Relaxed structures: I4/mmm In(101) on Fd-3m Ag2MoO4(111)

8 cells of In(101) on 2 of Ag2MoO4(111), with [010] along [1-10]; the film is strained by −1.2% and −1.8% in the plane and +2.6% along its normal. The learned potential PET-MAD placed the film on the substrate, for up to three pairs of terminations. DFT then relaxed up to 6 Å on each side of the interface, with the rest of the substrate held and the rest of the film rigid, and the same atoms of each slab alone.

The interface (32 Ag, 40 In, 16 Mo and 64 O atoms), relaxed in r2SCAN+rVV10:
152
Lattice="-3.2668 5.6582 0 -9.8003 -5.6582 0 0 0 48" pbc="T T F"
O -3.351 3.174 7.041
Ag -4.538 4.915 7.329
Ag -4.498 -1.57 7.6
Ag -11.581 -1.028 7.59
O -4.781 0.673 7.801
O -1.973 0.998 8.21
O -6.605 -2.032 8.262
O -11.131 0.971 8.303
Mo -3.543 1.826 8.262
O -5.898 3.318 8.533
O -9.813 -1.977 8.644
O -8.277 1.301 8.623
Mo -6.565 -3.66 8.977
Ag -6.608 -0.045 9.507
Ag -9.797 -5.317 9.638
O -3.741 2.32 9.939
Mo -6.125 3.525 10.3
Mo -9.912 -1.842 10.375
O -4.375 -1.288 10.59
O -6.735 -3.547 10.758
O -11.399 -0.954 10.841
O -8.481 -0.962 10.957
O -4.887 4.623 10.985
O -9.981 -3.497 11.065
O -6.284 1.928 11.091
Ag -6.465 -1.677 12.161
Ag -4.662 0.806 12.165
Ag -8.255 1.032 12.226
Ag -3.2 3.484 12.214
Ag -8.161 -4.687 12.32
Ag -1.735 0.951 12.288
O -11.254 -2.726 13.667
O -8.346 -2.726 13.667
O -4.721 -2.726 13.667
O -9.8 -0.207 13.667
O -3.267 -0.207 13.667
O -5.079 2.933 13.667
O -6.533 0 13.813
O 0 0 13.813
Mo -9.8 -1.886 14.261
Mo -3.267 -1.886 14.261
Ag -6.534 -3.772 14.927
Ag -3.267 1.886 14.927
Mo -6.533 0 15.594
Mo 0 0 15.594
O -9.8 -1.886 16.041
O -3.267 -1.886 16.041
O -8.346 -4.819 16.188
O -6.534 -1.679 16.188
O -7.988 0.839 16.188
O -5.079 0.84 16.188
O -1.454 0.839 16.188
O -3.267 3.979 16.188
Ag -8.167 -2.829 17.595
Ag -4.9 -2.829 17.595
Ag -9.8 0 17.595
Ag -3.267 0 17.595
Ag -4.9 2.829 17.595
Ag -1.633 2.829 17.595
O -9.8 -3.979 19.002
O -11.613 -0.839 19.002
O -7.988 -0.839 19.002
O -5.079 -0.84 19.002
O -1.454 -0.84 19.002
O -6.534 1.679 19.002
O -6.534 -3.772 19.148
O -3.267 1.886 19.148
Mo -6.533 0 19.595
Mo 0 0 19.595
Ag -9.8 -1.886 20.262
Ag -3.267 -1.886 20.262
Mo -6.534 -3.772 20.929
Mo -3.267 1.886 20.929
O -6.533 0 21.376
O 0 0 21.376
O -7.988 -2.933 21.522
O -5.079 -2.933 21.522
O -9.8 0.207 21.522
O -3.267 0.207 21.522
O -4.721 2.726 21.522
O -1.813 2.726 21.522
Ag -9.768 -3.765 22.911
Ag -11.38 -1.02 22.928
Ag -1.574 -0.869 22.923
Ag -6.492 1.769 22.945
Ag -8.226 -0.97 22.952
Ag -4.989 -0.91 22.961
O -6.639 -2.208 24.281
O -11.281 0.91 24.325
O -6.504 3.737 24.279
O -8.376 1.004 24.375
O -1.7 1.145 24.395
O -3.27 3.612 24.372
O -4.557 1.004 24.456
O -9.782 -2.009 24.598
Mo -9.867 1.804 24.925
Mo -3.16 1.95 24.993
Ag -6.54 0.012 25.582
Ag -9.777 -5.644 25.815
Mo -3.323 -1.91 26.06
Mo -9.71 -1.944 26.362
O -4.919 -1.396 26.586
O -9.924 1.813 26.706
O -6.269 2.128 26.67
O -2.136 -0.756 26.783
O -3.104 2.08 26.779
O -8.212 -1.165 26.857
O -11.057 -0.912 26.986
O -9.787 -3.572 27.071
Ag -6.41 -1.98 28.347
Ag -3.51 4.098 28.284
In -10.4 0.616 28.593
In -2.809 0.694 28.553
Ag -5.588 1.173 28.644
In -9.85 -4.35 29.451
In -7.99 1.757 29.957
In -8.451 -1.487 30.186
In -5.309 3.512 30.305
In -11.598 -1.981 30.381
In -5.043 -0.805 30.42
In -8.655 -3.673 32.619
In -5.208 1.692 32.733
In -8.667 2.111 32.836
In -3.619 4.733 32.795
In -3.472 -1.018 32.949
In -7.064 -0.762 32.876
In -10.217 -0.712 32.892
In -2.022 1.865 32.853
In -9.999 -2.549 35.611
In -6.732 -2.549 35.611
In -11.633 0.28 35.611
In -8.366 0.28 35.611
In -5.099 0.28 35.611
In -1.832 0.28 35.611
In -6.732 3.109 35.611
In -3.466 3.109 35.611
In -10.016 -4.452 38.328
In -11.649 -1.622 38.328
In -8.383 -1.622 38.328
In -5.116 -1.622 38.328
In -10.016 1.207 38.328
In -6.749 1.207 38.328
In -3.483 1.207 38.328
In -5.116 4.036 38.328
In -8.406 -3.519 41.079
In -10.04 -0.69 41.079
In -6.773 -0.69 41.079
In -3.506 -0.69 41.079
In -8.406 2.139 41.079
In -5.14 2.139 41.079
In -1.873 2.139 41.079
In -3.506 4.968 41.079

The slab of Fd-3m Ag2MoO4(111) alone (32 Ag, 16 Mo and 64 O atoms), relaxed in r2SCAN+rVV10:
112
Lattice="-3.2668 5.6582 0 -9.8003 -5.6582 0 0 0 35.84" pbc="T T F"
O -3.351 3.174 7.107
Ag -4.538 4.915 7.395
Ag -4.498 -1.57 7.665
Ag -11.581 -1.028 7.655
O -4.781 0.673 7.866
O -6.605 -2.032 8.327
O -1.973 0.998 8.275
Mo -3.543 1.826 8.327
O -11.131 0.971 8.368
O -5.898 3.318 8.599
O -9.813 -1.977 8.71
O -8.277 1.301 8.688
Mo -6.565 -3.66 9.042
Ag -6.608 -0.045 9.572
Ag -9.797 -5.317 9.703
O -3.741 2.32 10.004
Mo -9.912 -1.842 10.44
Mo -6.125 3.525 10.365
O -4.375 -1.288 10.655
O -6.735 -3.547 10.823
O -11.399 -0.954 10.906
O -8.481 -0.962 11.022
O -4.887 4.623 11.05
O -9.981 -3.497 11.13
O -6.284 1.928 11.157
Ag -6.465 -1.677 12.227
Ag -4.662 0.806 12.231
Ag -8.255 1.032 12.292
Ag -3.2 3.484 12.279
Ag -8.161 -4.687 12.385
Ag -1.735 0.951 12.354
O -11.254 -2.726 13.732
O -8.346 -2.726 13.732
O -4.721 -2.726 13.732
O -9.8 -0.207 13.732
O -3.267 -0.207 13.732
O -5.079 2.933 13.732
O -6.533 0 13.879
O 0 0 13.879
Mo -9.8 -1.886 14.326
Mo -3.267 -1.886 14.326
Ag -6.534 -3.772 14.992
Ag -3.267 1.886 14.992
Mo -6.533 0 15.659
Mo 0 0 15.659
O -9.8 -1.886 16.107
O -3.267 -1.886 16.107
O -8.346 -4.819 16.253
O -6.534 -1.679 16.253
O -7.988 0.839 16.253
O -5.079 0.84 16.253
O -1.454 0.839 16.253
O -3.267 3.979 16.253
Ag -8.167 -2.829 17.66
Ag -4.9 -2.829 17.66
Ag -9.8 0 17.66
Ag -3.267 0 17.66
Ag -4.9 2.829 17.66
Ag -1.633 2.829 17.66
O -9.8 -3.979 19.067
O -11.613 -0.839 19.067
O -7.988 -0.839 19.067
O -5.079 -0.84 19.067
O -1.454 -0.84 19.067
O -6.534 1.679 19.067
O -6.534 -3.772 19.213
O -3.267 1.886 19.213
Mo -6.533 0 19.66
Mo 0 0 19.66
Ag -9.8 -1.886 20.327
Ag -3.267 -1.886 20.327
Mo -6.534 -3.772 20.994
Mo -3.267 1.886 20.994
O -6.533 0 21.441
O 0 0 21.441
O -7.988 -2.933 21.588
O -5.079 -2.933 21.588
O -9.8 0.207 21.588
O -3.267 0.207 21.588
O -4.721 2.726 21.588
O -1.813 2.726 21.588
Ag -9.825 -3.789 22.959
Ag -11.579 -0.908 23.031
Ag -8.161 -0.887 22.97
Ag -6.498 1.971 22.953
Ag -4.683 -1.099 23.05
Ag -4.909 4.434 23.084
O -7.852 -4.465 24.293
O -4.91 0.889 24.334
O -8.218 1.247 24.278
O -9.859 -1.855 24.366
O -6.497 -1.878 24.402
O -3.147 3.123 24.393
O -1.992 0.47 24.462
Mo -6.42 -3.604 24.914
Mo -3.374 1.49 25.019
Ag -9.732 -5.462 25.339
Ag -6.756 0.018 25.742
O -3.793 -1.625 25.965
Mo -10.063 -1.92 26.152
O -10.307 -3.573 26.611
O -9.674 1.957 26.639
O -11.449 -0.916 26.674
O -3.529 1.617 26.767
O -8.608 -1.284 26.929
O -6.728 1.581 27.429
Ag -3.46 4.138 27.508
Mo -6.836 3.351 27.556
Ag -6.86 -1.745 27.976
Ag -4.915 0.367 27.998
O -5.346 3.951 28.285
O -4.87 -1.773 28.715

The strained slab of I4/mmm In(101) alone (40 In atoms), relaxed in r2SCAN+rVV10:
40
Lattice="-3.2668 5.6582 0 -9.8003 -5.6582 0 0 0 24" pbc="T T F"
In -10.07 -4.512 6.418
In -11.704 -1.683 6.418
In -8.437 -1.683 6.418
In -5.17 -1.683 6.418
In -10.07 1.146 6.418
In -6.804 1.146 6.418
In -3.537 1.146 6.418
In -5.17 3.975 6.418
In -8.499 -3.605 9.196
In -10.132 -0.776 9.196
In -6.865 -0.776 9.196
In -3.599 -0.776 9.196
In -8.499 2.054 9.196
In -5.232 2.054 9.196
In -1.965 2.054 9.196
In -3.599 4.883 9.196
In -10.071 -2.624 11.98
In -6.804 -2.624 11.98
In -11.705 0.205 11.98
In -8.438 0.205 11.98
In -5.171 0.205 11.98
In -1.904 0.205 11.98
In -6.804 3.034 11.98
In -3.538 3.034 11.98
In -10.088 -4.527 14.697
In -11.721 -1.698 14.697
In -8.455 -1.698 14.697
In -5.188 -1.698 14.697
In -10.088 1.131 14.697
In -6.821 1.131 14.697
In -3.555 1.131 14.697
In -5.188 3.96 14.697
In -8.478 -3.594 17.448
In -10.112 -0.765 17.448
In -6.845 -0.765 17.448
In -3.578 -0.765 17.448
In -8.478 2.064 17.448
In -5.212 2.064 17.448
In -1.945 2.064 17.448
In -3.578 4.893 17.448

The interface (32 Ag, 40 In, 16 Mo and 64 O atoms), relaxed in r2SCAN+rVV10:
152
Lattice="-3.2668 5.6582 0 -9.8003 -5.6582 0 0 0 50.4" pbc="T T F"
O -6.539 -3.77 7.434
O -3.111 1.985 7.389
Ag -3.263 -1.869 8.693
Mo -6.521 -3.765 9.13
Mo -3.205 1.934 9.084
O -3.245 0.202 9.633
O -4.712 2.791 9.633
O -7.968 -2.91 9.745
O -9.794 0.214 9.745
O -8.269 2.757 9.704
O -1.785 2.739 9.79
Ag -8.089 -0.893 10.85
Ag -9.759 -3.877 10.856
Ag -11.508 -0.86 10.868
Ag -5.037 -0.873 10.999
Ag -1.475 -0.844 10.988
Ag -6.536 1.733 10.994
O -4.694 1.068 12.323
O -8.011 -4.618 12.377
O -6.549 -2.101 12.37
O -8.364 1.031 12.367
O -1.789 1.062 12.368
O -3.237 3.577 12.371
O -9.802 -1.885 12.508
O -3.258 -1.878 12.493
Mo -9.818 1.875 12.947
Mo -3.243 1.898 12.944
Ag -6.548 -0.009 13.649
Ag -13.056 0.005 13.674
Mo -9.8 -1.886 14.269
Mo -3.267 -1.886 14.269
O -6.534 -3.772 14.716
O -3.267 1.886 14.716
O -9.8 -3.565 14.863
O -11.254 -1.047 14.863
O -8.346 -1.047 14.863
O -4.721 -1.047 14.863
O -1.813 -1.047 14.863
O -6.534 2.093 14.863
Ag -8.167 -4.715 16.269
Ag -6.533 -1.886 16.269
Ag -8.167 0.943 16.269
Ag -4.9 0.943 16.269
Ag -1.633 0.943 16.269
Ag -3.267 3.772 16.269
O -11.254 -2.726 17.676
O -8.346 -2.726 17.676
O -4.721 -2.726 17.676
O -9.8 -0.207 17.676
O -3.267 -0.207 17.676
O -5.079 2.933 17.676
O -6.533 0 17.823
O 0 0 17.823
Mo -9.8 -1.886 18.27
Mo -3.267 -1.886 18.27
Ag -6.534 -3.772 18.937
Ag -3.267 1.886 18.937
Mo -6.533 0 19.604
Mo 0 0 19.604
O -9.8 -1.886 20.051
O -3.267 -1.886 20.051
O -8.346 -4.819 20.197
O -6.534 -1.679 20.197
O -7.988 0.839 20.197
O -5.079 0.84 20.197
O -1.454 0.839 20.197
O -3.267 3.979 20.197
Ag -8.167 -2.829 21.604
Ag -4.9 -2.829 21.604
Ag -9.8 0 21.604
Ag -3.267 0 21.604
Ag -4.9 2.829 21.604
Ag -1.633 2.829 21.604
O -9.8 -3.979 23.011
O -11.613 -0.839 23.011
O -7.988 -0.839 23.011
O -5.079 -0.84 23.011
O -1.454 -0.84 23.011
O -6.534 1.679 23.011
O -6.534 -3.772 23.157
O -3.267 1.886 23.157
Mo -6.533 0 23.605
Mo 0 0 23.605
Ag -9.802 -1.887 24.235
Ag -3.277 -1.89 24.241
Mo -6.553 -3.782 24.928
Mo -3.258 1.893 24.925
O -9.796 -5.654 25.376
O -6.536 0.001 25.378
O -8.004 -2.934 25.504
O -5.112 -2.941 25.538
O -9.8 0.195 25.508
O -3.263 0.214 25.516
O -4.717 2.725 25.513
O -1.806 2.735 25.503
Ag -4.75 -0.986 26.92
Ag -6.5 2.05 26.914
Ag -9.796 -3.623 26.992
Ag -11.307 -1.007 26.992
Ag -8.293 -1.002 26.971
Ag -1.745 -0.997 26.95
O -7.86 -4.535 28.052
O -1.853 1.049 28.113
O -3.304 3.548 28.107
O -6.452 -1.97 28.261
O -4.787 1.015 28.331
O -8.204 1.102 28.273
Mo -6.453 -3.705 28.713
Mo -3.275 1.895 28.727
Ag -6.494 0.059 29.898
O -6.57 -3.764 30.497
O -3.154 1.972 30.521
In -9.784 -1.844 31.741
In -3.213 -1.816 31.795
In -8.195 -4.7 32.101
In -6.481 -1.792 32.081
In -8.089 0.991 32.092
In -4.887 0.992 32.106
In -1.515 0.977 32.076
In -3.212 3.908 32.07
In -11.323 -2.723 34.728
In -8.096 -2.738 34.791
In -4.793 -2.718 34.781
In -9.725 0.082 34.799
In -3.188 0.092 34.811
In -4.823 2.921 34.813
In -6.457 0.091 34.865
In -9.725 -5.573 34.976
In -9.99 -3.835 37.633
In -6.723 -3.835 37.633
In -11.623 -1.006 37.633
In -8.357 -1.006 37.633
In -5.09 -1.006 37.633
In -1.823 -1.006 37.633
In -6.723 1.824 37.633
In -3.457 1.823 37.633
In -8.334 -4.771 40.35
In -9.967 -1.942 40.35
In -6.701 -1.942 40.35
In -3.434 -1.942 40.35
In -8.334 0.887 40.35
In -5.067 0.887 40.35
In -1.8 0.887 40.35
In -3.434 3.716 40.35
In -8.313 -2.87 43.101
In -5.046 -2.87 43.101
In -9.947 -0.041 43.101
In -6.68 -0.041 43.101
In -3.413 -0.041 43.101
In -0.146 -0.041 43.101
In -5.046 2.788 43.101
In -1.78 2.788 43.101

The slab of Fd-3m Ag2MoO4(111) alone (32 Ag, 16 Mo and 64 O atoms), relaxed in r2SCAN+rVV10:
112
Lattice="-3.2668 5.6582 0 -9.8003 -5.6582 0 0 0 38.4" pbc="T T F"
O -3.111 1.985 7.614
O -6.539 -3.77 7.659
Ag -3.263 -1.869 8.918
Mo -3.205 1.934 9.308
Mo -6.521 -3.765 9.354
O -3.245 0.202 9.857
O -8.269 2.757 9.928
O -4.712 2.791 9.858
O -7.968 -2.91 9.969
O -9.794 0.214 9.97
O -1.785 2.739 10.015
Ag -9.759 -3.877 11.081
Ag -11.508 -0.86 11.092
Ag -8.089 -0.893 11.075
Ag -5.037 -0.873 11.224
Ag -1.475 -0.844 11.213
Ag -6.536 1.733 11.219
O -4.694 1.068 12.548
O -8.011 -4.618 12.602
O -6.549 -2.101 12.595
O -8.364 1.031 12.591
O -1.789 1.062 12.593
O -3.237 3.577 12.596
O -9.802 -1.885 12.733
O -3.258 -1.878 12.718
Mo -9.818 1.875 13.172
Mo -3.243 1.898 13.169
Ag -13.056 0.005 13.899
Ag -6.548 -0.009 13.874
Mo -9.8 -1.886 14.494
Mo -3.267 -1.886 14.494
O -6.534 -3.772 14.941
O -3.267 1.886 14.941
O -9.8 -3.565 15.088
O -11.254 -1.047 15.088
O -8.346 -1.047 15.088
O -4.721 -1.047 15.088
O -1.813 -1.047 15.088
O -6.534 2.093 15.088
Ag -8.167 -4.715 16.494
Ag -6.533 -1.886 16.494
Ag -8.167 0.943 16.494
Ag -4.9 0.943 16.494
Ag -1.633 0.943 16.494
Ag -3.267 3.772 16.494
O -11.254 -2.726 17.901
O -8.346 -2.726 17.901
O -4.721 -2.726 17.901
O -9.8 -0.207 17.901
O -3.267 -0.207 17.901
O -5.079 2.933 17.901
O -6.533 0 18.048
O 0 0 18.048
Mo -9.8 -1.886 18.495
Mo -3.267 -1.886 18.495
Ag -6.534 -3.772 19.162
Ag -3.267 1.886 19.162
Mo -6.533 0 19.828
Mo 0 0 19.828
O -9.8 -1.886 20.276
O -3.267 -1.886 20.276
O -8.346 -4.819 20.422
O -6.534 -1.679 20.422
O -7.988 0.839 20.422
O -5.079 0.84 20.422
O -1.454 0.839 20.422
O -3.267 3.979 20.422
Ag -8.167 -2.829 21.829
Ag -4.9 -2.829 21.829
Ag -9.8 0 21.829
Ag -3.267 0 21.829
Ag -4.9 2.829 21.829
Ag -1.633 2.829 21.829
O -9.8 -3.979 23.236
O -11.613 -0.839 23.236
O -7.988 -0.839 23.236
O -5.079 -0.84 23.236
O -1.454 -0.84 23.236
O -6.534 1.679 23.236
O -6.534 -3.772 23.382
O -3.267 1.886 23.382
Mo -6.533 0 23.829
Mo 0 0 23.829
Ag -9.803 -1.919 24.437
Ag -3.293 -1.811 24.448
Mo -9.817 1.832 25.153
Mo -3.272 1.958 25.156
O -6.531 0.01 25.602
O -4.841 2.685 25.636
O -3.26 5.625 25.59
O -8.096 -3.175 25.745
O -9.587 0.148 25.664
O -1.864 2.901 25.683
O -5.225 -2.811 25.759
O -3.133 0.31 25.784
Ag -4.755 -1.075 27.078
Ag -8.403 -1.03 27.107
Ag -6.42 2.113 27.064
Ag -9.648 -3.806 27.225
Ag -4.891 4.637 27.247
Ag -11.445 -1.144 27.335
O -3.462 3.063 28.099
O -10.665 0.686 28.287
O -1.446 0.985 28.423
O -7.11 -2.06 28.576
O -7.961 1.825 28.63
O -4.35 0.308 28.744
Mo -3.054 1.571 29.005
Mo -6.458 -3.685 29.08
Ag -6.587 0.115 29.104
O -2.967 1.94 30.651
O -9.856 1.809 30.755
